Relaxed structures from a DFT study of CH2 adsorbed on Cu(111)

They can include metastable forms and reference structures, such as a clean host or a free molecule. Learned potentials proposed many of the starting structures, and made any amorphous part.

A slab (CCu64H2), relaxed in rev-vdW-DF2 with the first 32 atoms held:
67
Lattice="10.2041 0 0 -5.102 8.837 0 0 0 22.5" pbc="T T F"
Cu 1.276 0.736 6
Cu 3.826 0.736 6
Cu 6.378 0.736 6
Cu 8.929 0.736 6
Cu 0 2.946 6
Cu 2.551 2.946 6
Cu 5.102 2.946 6
Cu 7.653 2.946 6
Cu -1.276 5.155 6
Cu 1.275 5.155 6
Cu 3.826 5.155 6
Cu 6.378 5.155 6
Cu -2.551 7.364 6
Cu 0 7.364 6
Cu 2.551 7.364 6
Cu 5.102 7.364 6
Cu 0 0 8.083
Cu 2.551 0 8.083
Cu 5.102 0 8.083
Cu 7.653 0 8.083
Cu -1.276 2.209 8.083
Cu 1.275 2.209 8.083
Cu 3.826 2.209 8.083
Cu 6.378 2.209 8.083
Cu -2.551 4.418 8.083
Cu 0 4.418 8.083
Cu 2.551 4.418 8.083
Cu 5.102 4.418 8.083
Cu -3.827 6.628 8.083
Cu -1.276 6.628 8.083
Cu 1.276 6.628 8.083
Cu 3.826 6.628 8.083
Cu 2.521 1.493 10.139
Cu 7.625 1.489 10.143
Cu 1.249 3.696 10.137
Cu 3.793 3.697 10.141
Cu 6.351 3.697 10.149
Cu -0.023 5.907 10.147
Cu 5.066 5.906 10.143
Cu -3.858 8.12 10.146
Cu -1.302 8.116 10.149
Cu -0.049 1.484 10.171
Cu 5.095 1.477 10.175
Cu -1.302 3.697 10.15
Cu -2.58 5.908 10.152
Cu 2.515 5.928 10.172
Cu 1.252 8.119 10.158
Cu 3.79 8.121 10.16
Cu 1.24 0.758 12.196
Cu 3.784 0.759 12.2
Cu -0.028 2.979 12.206
Cu 2.512 2.963 12.209
Cu 5.053 2.976 12.206
Cu 7.618 3.001 12.205
Cu -1.316 5.176 12.213
Cu 1.229 5.157 12.203
Cu 3.79 5.166 12.202
Cu 6.338 5.174 12.212
Cu -2.589 7.389 12.215
Cu -0.063 7.362 12.19
Cu 5.091 7.365 12.179
Cu 6.346 0.788 12.27
Cu 8.882 0.814 12.278
Cu 2.488 7.337 12.31
C 2.555 8.8 13.635
H 6.772 0.27 14.239
H 3.359 8.655 14.376

A slab (CCu64H2), relaxed in rev-vdW-DF2 with the first 32 atoms held:
67
Lattice="10.2041 0 0 -5.102 8.837 0 0 0 22.5" pbc="T T F"
Cu 1.276 0.736 6
Cu 3.826 0.736 6
Cu 6.378 0.736 6
Cu 8.929 0.736 6
Cu 0 2.946 6
Cu 2.551 2.946 6
Cu 5.102 2.946 6
Cu 7.653 2.946 6
Cu -1.276 5.155 6
Cu 1.275 5.155 6
Cu 3.826 5.155 6
Cu 6.378 5.155 6
Cu -2.551 7.364 6
Cu 0 7.364 6
Cu 2.551 7.364 6
Cu 5.102 7.364 6
Cu 0 0 8.083
Cu 2.551 0 8.083
Cu 5.102 0 8.083
Cu 7.653 0 8.083
Cu -1.276 2.209 8.083
Cu 1.275 2.209 8.083
Cu 3.826 2.209 8.083
Cu 6.378 2.209 8.083
Cu -2.551 4.418 8.083
Cu 0 4.418 8.083
Cu 2.551 4.418 8.083
Cu 5.102 4.418 8.083
Cu -3.827 6.628 8.083
Cu -1.276 6.628 8.083
Cu 1.276 6.628 8.083
Cu 3.826 6.628 8.083
Cu 2.514 1.487 10.147
Cu 7.625 1.493 10.143
Cu -1.302 3.699 10.141
Cu 6.341 3.696 10.146
Cu -2.58 5.913 10.14
Cu -0.032 5.907 10.14
Cu 5.074 5.907 10.145
Cu 1.248 8.116 10.149
Cu -0.013 1.478 10.164
Cu 5.062 1.487 10.155
Cu 1.265 3.685 10.17
Cu 3.792 3.7 10.153
Cu 2.524 5.908 10.15
Cu -3.863 8.124 10.16
Cu -1.31 8.139 10.171
Cu 3.799 8.117 10.152
Cu 6.345 0.755 12.201
Cu 8.88 0.754 12.205
Cu -0.071 2.981 12.188
Cu 5.096 2.99 12.213
Cu 7.614 2.966 12.207
Cu -1.31 5.179 12.206
Cu 1.239 5.179 12.196
Cu 3.79 5.189 12.202
Cu 6.34 5.178 12.206
Cu -2.596 7.35 12.193
Cu -0.036 7.388 12.199
Cu 2.507 7.384 12.217
Cu 5.05 7.373 12.204
Cu 1.207 0.715 12.317
Cu 3.799 0.795 12.266
Cu 2.57 2.981 12.286
C 2.432 1.489 13.654
H 3.091 0.85 14.28
H 1.944 2.18 14.365
